Relaxed structures: Pm-3m YAg(100) on Fd-3m CoAl2O4(100)

5 cells of YAg(100) on 2 of CoAl2O4(100), with [02-1] along [001]; the film is strained by −0.1% and −0.1% in the plane and +0.1% along its normal. The learned potential PET-MAD placed the film on the substrate, for up to three pairs of terminations. DFT then relaxed up to 6 Å on each side of the interface, with the rest of the substrate held and the rest of the film rigid, and the same atoms of each slab alone.

The interface (20 Ag, 36 Al, 18 Co, 72 O and 20 Y atoms), relaxed in r2SCAN+rVV10:
166
Lattice="5.7049 5.7049 0 -5.7049 5.7049 0 0 0 46.08" pbc="T T F"
O -4.49 5.287 6.72
O 1.215 5.287 6.72
O -1.497 3.502 7.209
O -1.497 9.207 7.209
Al -0.114 4.462 7.298
Al -0.114 10.167 7.298
Co -3.336 5.655 8.109
Co 2.369 5.655 8.109
Al -1.513 2.875 8.932
Al -1.513 8.58 8.932
O -0.05 1.711 9.018
O -0.05 7.416 9.018
O 0.076 4.184 9.073
O -2.946 7.283 9.14
O 2.759 7.283 9.14
O 0.076 9.889 9.073
O -2.967 4.114 9.297
O 2.737 4.114 9.297
Al 1.321 2.836 9.359
Al 1.321 8.541 9.359
Co -0.013 0.146 10.14
Co -0.013 5.851 10.14
O -1.621 2.843 11.001
O -1.621 8.548 11.001
O 1.577 2.819 11.146
O 1.577 8.524 11.146
Al -2.849 4.276 11.161
Al 2.855 4.276 11.161
Al -2.837 7.123 11.161
Al 2.868 7.123 11.161
O -4.123 5.716 11.269
O -1.588 5.707 11.26
O 1.582 5.716 11.269
O 4.117 5.707 11.26
Co -0.079 2.852 12.177
Co -0.079 8.557 12.177
O -2.852 4.442 13.058
O 2.852 4.442 13.058
O -2.852 6.968 13.058
O 2.852 6.968 13.058
Al -4.279 5.705 13.174
Al -1.426 5.705 13.174
Al 1.426 5.705 13.174
Al 4.279 5.705 13.174
O 0 1.263 13.29
O 0 4.442 13.29
O 0 6.968 13.29
O 0 10.147 13.29
Co -2.852 2.852 14.182
Co 2.852 2.852 14.182
O -4.442 5.705 15.075
O -1.263 5.705 15.075
O 1.263 5.705 15.075
O 4.442 5.705 15.075
Al 0 1.426 15.191
Al 0 4.279 15.191
Al 0 7.131 15.191
Al 0 9.984 15.191
O -1.263 2.852 15.307
O 1.263 2.852 15.307
O -1.263 8.557 15.307
O 1.263 8.557 15.307
Co -2.852 5.705 16.2
Co 2.852 5.705 16.2
O 0 1.59 17.092
O 0 4.115 17.092
O 0 7.295 17.092
O 0 9.82 17.092
Al -1.426 2.852 17.208
Al 1.426 2.852 17.208
Al -1.426 8.557 17.208
Al 1.426 8.557 17.208
O -2.852 4.115 17.323
O 2.852 4.115 17.323
O -2.852 7.295 17.323
O 2.852 7.295 17.323
Co 0 0 18.216
Co 0 5.705 18.216
O -1.59 2.852 19.109
O 1.59 2.852 19.109
O -1.59 8.557 19.109
O 1.59 8.557 19.109
Al -2.852 4.279 19.225
Al 2.852 4.279 19.225
Al -2.852 7.131 19.225
Al 2.852 7.131 19.225
O -4.115 5.705 19.34
O -1.59 5.705 19.34
O 1.59 5.705 19.34
O 4.115 5.705 19.34
Co 0 2.806 20.216
Co -0.001 8.555 20.241
O -2.848 4.442 21.128
O 2.841 4.427 21.128
O -2.859 6.983 21.141
O 2.852 6.977 21.127
Al 1.437 5.712 21.217
O 0.001 4.44 21.283
Al -4.26 5.707 21.269
Al -1.446 5.72 21.267
Al 4.271 5.702 21.253
O 0.014 1.259 21.402
O 0.013 6.951 21.357
O 0.022 10.158 21.354
Co 2.753 2.85 22.318
Co 2.786 8.568 22.268
Al 0.002 4.263 23.088
O 1.258 5.664 23.14
O 4.388 5.676 23.125
O -4.402 5.699 23.208
O -1.254 5.655 23.193
O -1.236 8.509 23.246
Al 0.015 9.983 23.238
Al 0.02 1.37 23.311
O -1.24 2.892 23.324
Al 0.04 7.105 23.256
O 1.248 8.573 23.422
O 1.175 2.887 23.509
Co 2.804 5.116 24.215
Co -2.91 5.767 24.666
Al -1.48 2.786 25.086
O -0.098 7.274 25.137
Al -1.512 8.524 25.067
O -0.289 9.948 25.122
O -0.275 1.394 25.186
Y 1.39 8.813 25.847
O -0.316 3.916 25.935
Y 1.462 2.582 26.055
Y 4.335 5.603 26.471
Y -0.342 5.939 26.727
Ag -3.313 5.744 27.493
Y -1.759 3.342 27.831
Ag -1.6 8.468 28.185
Ag 2.058 6.891 28.431
Ag 0.02 0.855 28.81
Ag 1.168 3.844 28.901
Y 1.053 9.515 29.977
Y 3.48 5.015 30.34
Y -3.322 7.188 30.335
Y -0.065 6.139 30.383
Y -1.098 2.688 30.755
Ag 0.026 0.417 32.261
Ag 1.167 3.84 32.261
Ag -2.256 4.981 32.261
Ag 2.308 7.263 32.261
Ag -1.115 8.404 32.261
Y -1.115 2.699 34.067
Y 3.449 4.981 34.067
Y 0.026 6.122 34.067
Y -3.397 7.263 34.067
Y 1.167 9.545 34.067
Ag 0.029 0.42 35.851
Ag 1.17 3.843 35.851
Ag -2.253 4.984 35.851
Ag 2.311 7.266 35.851
Ag -1.112 8.407 35.851
Y -1.115 2.697 37.676
Y 3.449 4.979 37.676
Y 0.026 6.12 37.676
Y -3.397 7.261 37.676
Y 1.167 9.543 37.676
Ag 0.027 0.418 39.388
Ag 1.168 3.841 39.388
Ag -2.255 4.982 39.388
Ag 2.309 7.264 39.388
Ag -1.114 8.405 39.388

The strained slab of Pm-3m YAg(100) alone (20 Ag and 20 Y atoms), relaxed in r2SCAN+rVV10:
40
Lattice="5.7049 5.7049 0 -5.7049 5.7049 0 0 0 25.6" pbc="T T F"
Y -1.121 2.782 6.574
Y 3.443 5.064 6.574
Y 0.02 6.205 6.574
Y -3.403 7.346 6.574
Y 1.161 9.628 6.574
Ag 0.018 0.501 8.23
Ag 1.159 3.924 8.23
Ag -2.264 5.065 8.23
Ag 2.3 7.347 8.23
Ag -1.123 8.488 8.23
Y -1.125 2.778 10.101
Y 3.439 5.06 10.101
Y 0.016 6.201 10.101
Y -3.407 7.342 10.101
Y 1.157 9.624 10.101
Ag 0.016 0.496 11.898
Ag 1.157 3.919 11.898
Ag -2.266 5.06 11.898
Ag 2.298 7.342 11.898
Ag -1.125 8.483 11.898
Y -1.125 2.778 13.705
Y 3.438 5.06 13.705
Y 0.016 6.201 13.705
Y -3.407 7.342 13.705
Y 1.157 9.624 13.705
Ag 0.018 0.5 15.488
Ag 1.159 3.923 15.488
Ag -2.264 5.064 15.488
Ag 2.3 7.346 15.488
Ag -1.123 8.487 15.488
Y -1.125 2.776 17.314
Y 3.439 5.058 17.314
Y 0.016 6.199 17.314
Y -3.407 7.34 17.314
Y 1.157 9.622 17.314
Ag 0.017 0.497 19.026
Ag 1.157 3.92 19.026
Ag -2.265 5.061 19.026
Ag 2.299 7.343 19.026
Ag -1.124 8.484 19.026

The interface (20 Ag, 36 Al, 18 Co, 72 O and 20 Y atoms), relaxed in r2SCAN+rVV10:
166
Lattice="5.7049 5.7049 0 -5.7049 5.7049 0 0 0 46.08" pbc="T T F"
O -4.45 5.503 6.553
O 1.255 5.503 6.553
O -1.611 4.053 7.073
O -1.611 9.757 7.073
Al -0.076 4.783 7.22
Al -0.076 10.488 7.22
Co -2.994 5.496 7.712
Co 2.711 5.496 7.712
O -0.1 1.723 8.728
O -0.1 7.428 8.728
Al -1.519 2.963 8.767
Al -1.519 8.668 8.767
O 0.092 4.169 8.896
O -2.916 7.298 8.882
O 2.789 7.298 8.882
O 0.092 9.873 8.896
Al 1.334 2.791 9.118
O -3.001 4.104 9.131
O 2.704 4.104 9.131
Al 1.334 8.496 9.118
Co -0.002 0.186 9.937
Co -0.002 5.891 9.937
O -1.611 2.849 10.787
O -1.611 8.554 10.787
O 1.567 2.779 10.926
Al -2.827 7.115 10.926
Al 2.878 7.115 10.926
O 1.566 8.484 10.926
Al -2.87 4.267 10.964
Al 2.834 4.267 10.964
O -1.587 5.705 11.046
O 4.118 5.705 11.046
O -4.129 5.715 11.059
O 1.576 5.715 11.059
Co -0.073 2.852 11.969
Co -0.073 8.557 11.969
O -2.852 4.442 12.847
O 2.852 4.442 12.847
O -2.852 6.968 12.847
O 2.852 6.968 12.847
Al -4.279 5.705 12.962
Al -1.426 5.705 12.962
Al 1.426 5.705 12.962
Al 4.279 5.705 12.962
O 0 1.263 13.078
O 0 4.442 13.078
O 0 6.968 13.078
O 0 10.147 13.078
Co -2.852 2.852 13.971
Co 2.852 2.852 13.971
O -4.442 5.705 14.864
O -1.263 5.705 14.864
O 1.263 5.705 14.864
O 4.442 5.705 14.864
Al 0 1.426 14.979
Al 0 4.279 14.979
Al 0 7.131 14.979
Al 0 9.984 14.979
O -1.263 2.852 15.095
O 1.263 2.852 15.095
O -1.263 8.557 15.095
O 1.263 8.557 15.095
Co -2.852 5.705 15.988
Co 2.852 5.705 15.988
O 0 1.59 16.881
O 0 4.115 16.881
O 0 7.295 16.881
O 0 9.82 16.881
Al -1.426 2.852 16.996
Al 1.426 2.852 16.996
Al -1.426 8.557 16.996
Al 1.426 8.557 16.996
O -2.852 4.115 17.112
O 2.852 4.115 17.112
O -2.852 7.295 17.112
O 2.852 7.295 17.112
Co 0 0 18.005
Co 0 5.705 18.005
O -1.59 2.852 18.898
O 1.59 2.852 18.898
O -1.59 8.557 18.898
O 1.59 8.557 18.898
Al -2.852 4.279 19.013
Al 2.852 4.279 19.013
Al -2.852 7.131 19.013
Al 2.852 7.131 19.013
O -4.115 5.705 19.129
O -1.59 5.705 19.129
O 1.59 5.705 19.129
O 4.115 5.705 19.129
Co -0.002 2.875 20.006
Co -0.001 8.556 20.004
O -2.858 4.428 20.94
O 2.849 4.437 20.917
O -2.856 6.963 20.924
O 2.847 6.992 20.926
Al -4.284 5.697 21.011
Al -1.429 5.702 21.036
Al 1.447 5.713 21.03
O -0.027 1.253 21.085
O 0.002 4.462 21.132
Al 4.243 5.705 21.063
O 0.002 6.976 21.139
O -0.021 10.146 21.123
Co 2.773 2.853 22.073
Co 2.78 8.548 22.147
Al -0.026 1.459 22.913
O -4.476 5.71 22.93
O 1.302 5.714 22.936
Al 0.084 4.277 23.014
O -1.213 5.721 22.957
O 4.462 5.732 22.995
Al 0.051 7.147 23
Al -0.026 9.993 22.978
O 1.16 2.819 23.092
O -1.297 8.578 23.21
O 1.154 8.588 23.228
O -1.266 2.893 23.258
Co -2.878 5.662 23.989
Co 2.431 5.931 24.547
Al -1.736 8.524 24.967
Al -1.457 3.217 25.078
O -2.757 7.117 25.213
O -2.93 4.207 25.357
O 3.527 7.334 25.598
O 3.041 4.145 25.767
Y 1.481 8.232 26.192
Y 1.059 4.505 26.653
Y -2.656 5.827 26.917
Y -0.754 1.178 27.167
Y -1.498 9.289 27.639
Ag -0.239 6.692 28.633
Ag -4.784 4.818 28.73
Ag 1.655 2.304 28.89
Ag -1.594 3.582 28.868
Ag 2.732 5.899 28.987
Y 1.698 8.198 30.509
Y -2.705 5.902 30.646
Y -0.544 1.208 30.7
Y 0.609 4.627 30.654
Y -1.726 9.295 30.845
Ag 1.748 2.42 32.541
Ag -1.675 3.561 32.541
Ag 2.889 5.843 32.541
Ag -0.534 6.984 32.541
Ag 0.607 10.407 32.541
Y -0.534 1.279 34.348
Y 0.607 4.702 34.348
Y -2.816 5.843 34.348
Y 1.748 8.125 34.348
Y -1.675 9.266 34.348
Ag 1.75 2.424 36.132
Ag -1.673 3.565 36.132
Ag 2.891 5.847 36.132
Ag -0.532 6.988 36.132
Ag 0.609 10.411 36.132
Y -0.534 1.277 37.957
Y 0.607 4.7 37.957
Y -2.816 5.841 37.957
Y 1.748 8.123 37.957
Y -1.675 9.264 37.957
Ag 1.749 2.421 39.669
Ag -1.674 3.562 39.669
Ag 2.89 5.844 39.669
Ag -0.533 6.985 39.669
Ag 0.608 10.408 39.669
